Relaxed structures: I4/mmm SrGa4(103) on P-3m1 BaMg2As2(10-11)

1 cell of SrGa4(103) on 1 of BaMg2As2(10-11), with [010] along [1-210]; the film is strained by +1.9% and +1.4% in the plane and −0.7% along its normal. The learned potential PET-MAD placed the film on the substrate, for up to three pairs of terminations. DFT then relaxed up to 6 Å on each side of the interface, with the rest of the substrate held and the rest of the film rigid, and the same atoms of each slab alone.

The interface (14 As, 7 Ba, 20 Ga, 14 Mg and 5 Sr atoms), relaxed in r2SCAN+rVV10:
60
Lattice="4.468 0 0 -2.234 8.6433 0 0 0 50.4" pbc="T T F"
Mg -0.002 3.123 7.162
As 2.233 4.406 7.554
Ba -0.002 6.921 7.685
As -0.002 0.687 8.024
Mg 2.233 1.92 8.876
Mg 2.233 4.846 10.223
As -0.002 6.15 10.987
Ba 2.232 8.617 11.254
As 2.233 2.455 11.487
Mg 0 3.744 12.24
Mg 0 6.596 13.698
As 2.234 7.887 14.493
Ba 2.234 1.714 14.699
As 0 4.185 14.904
Mg 2.234 5.476 15.7
Mg 2.234 8.328 17.158
As 2.234 0.976 17.953
Ba 0 3.446 18.159
As 2.234 5.917 18.364
Mg 0 7.209 19.16
Mg 2.234 1.417 20.618
As 0 2.708 21.413
Ba 2.234 5.179 21.619
As 0 7.649 21.824
Mg 0 0.297 22.62
Mg 0 3.149 24.078
As 2.235 4.425 24.899
Ba 0.001 6.898 25.089
As 0.001 0.722 25.269
Mg 2.234 1.99 26.004
Mg 2.239 5.013 27.56
As 0.004 6.274 28.36
Ba 0 0.052 28.54
As 2.236 2.518 28.655
Mg 0.006 3.879 29.507
Ga 2.214 1.57 31.054
Ga 2.263 4.404 31.417
Sr 0.012 6.72 31.684
Ga -0.017 0.63 31.915
Ga 0.037 3.291 32.348
Ga 2.235 5.241 33.889
Ga 2.224 7.907 34.021
Sr 2.25 1.777 34.438
Ga 0.01 4.292 34.808
Ga 0.004 6.973 35.082
Ga 0.006 0.069 36.515
Ga 0.003 2.706 36.79
Sr 2.239 5.26 37.191
Ga 0.006 7.806 37.591
Ga 2.236 1.804 37.867
Ga 0.003 3.606 39.26
Ga 0 6.208 39.509
Sr 0.003 0.123 39.867
Ga 2.238 2.711 40.37
Ga 2.232 5.405 40.663
Ga 0.005 7.096 41.997
Ga 2.232 1.079 42.379
Sr 0.001 3.675 42.709
Ga -0.003 0.071 43.218
Ga 2.239 6.148 43.309

The slab of P-3m1 BaMg2As2(10-11) alone (14 As, 7 Ba and 14 Mg atoms), relaxed in r2SCAN+rVV10:
35
Lattice="4.468 0 0 -2.234 8.6433 0 0 0 35.84" pbc="T T F"
Mg -0.002 3.123 6.927
As 2.233 4.406 7.319
Ba -0.002 6.921 7.45
As -0.002 0.687 7.788
Mg 2.233 1.92 8.641
Mg 2.233 4.846 9.988
As -0.002 6.15 10.752
Ba 2.232 8.617 11.019
As 2.233 2.455 11.252
Mg 0 3.744 12.005
Mg 0 6.596 13.463
As 2.234 7.887 14.258
Ba 2.234 1.714 14.464
As 0 4.185 14.669
Mg 2.234 5.476 15.465
Mg 2.234 8.328 16.923
As 2.234 0.976 17.718
Ba 0 3.446 17.924
As 2.234 5.917 18.129
Mg 0 7.209 18.925
Mg 2.234 1.417 20.383
As 0 2.708 21.178
Ba 2.234 5.179 21.384
As 0 7.649 21.589
Mg 0 0.297 22.385
Mg 0 3.149 23.843
As 2.234 4.439 24.601
Ba 0 6.923 24.833
As 0 0.739 25.094
Mg 2.233 2.043 25.861
Mg 2.234 4.978 27.221
As 0 6.22 28.076
Ba 2.234 8.636 28.383
As 2.234 2.491 28.533
Mg 0 3.774 28.903

The strained slab of I4/mmm SrGa4(103) alone (20 Ga and 5 Sr atoms), relaxed in r2SCAN+rVV10:
25
Lattice="4.468 0 0 -2.234 8.6433 0 0 0 25.6" pbc="T T F"
Ga 2.206 4.406 6.646
Ga 2.247 1.828 6.756
Sr -0.001 6.862 7.268
Ga 0.008 0.818 7.591
Ga -0.008 3.447 7.967
Ga 2.265 5.132 9.272
Ga 2.229 7.842 9.579
Sr 2.25 1.756 10.12
Ga 0.045 4.362 10.469
Ga 0.003 6.971 10.695
Ga 0.014 0.113 12.126
Ga 0.011 2.75 12.401
Sr 2.247 5.303 12.802
Ga 0.014 7.849 13.202
Ga 2.244 1.847 13.478
Ga 0.011 3.649 14.87
Ga 0.008 6.251 15.12
Sr 0.011 0.166 15.478
Ga 2.246 2.754 15.981
Ga 2.24 5.448 16.274
Ga 0.013 7.139 17.608
Ga 2.24 1.122 17.99
Sr 0.009 3.718 18.32
Ga 0.005 0.115 18.829
Ga 2.247 6.191 18.919
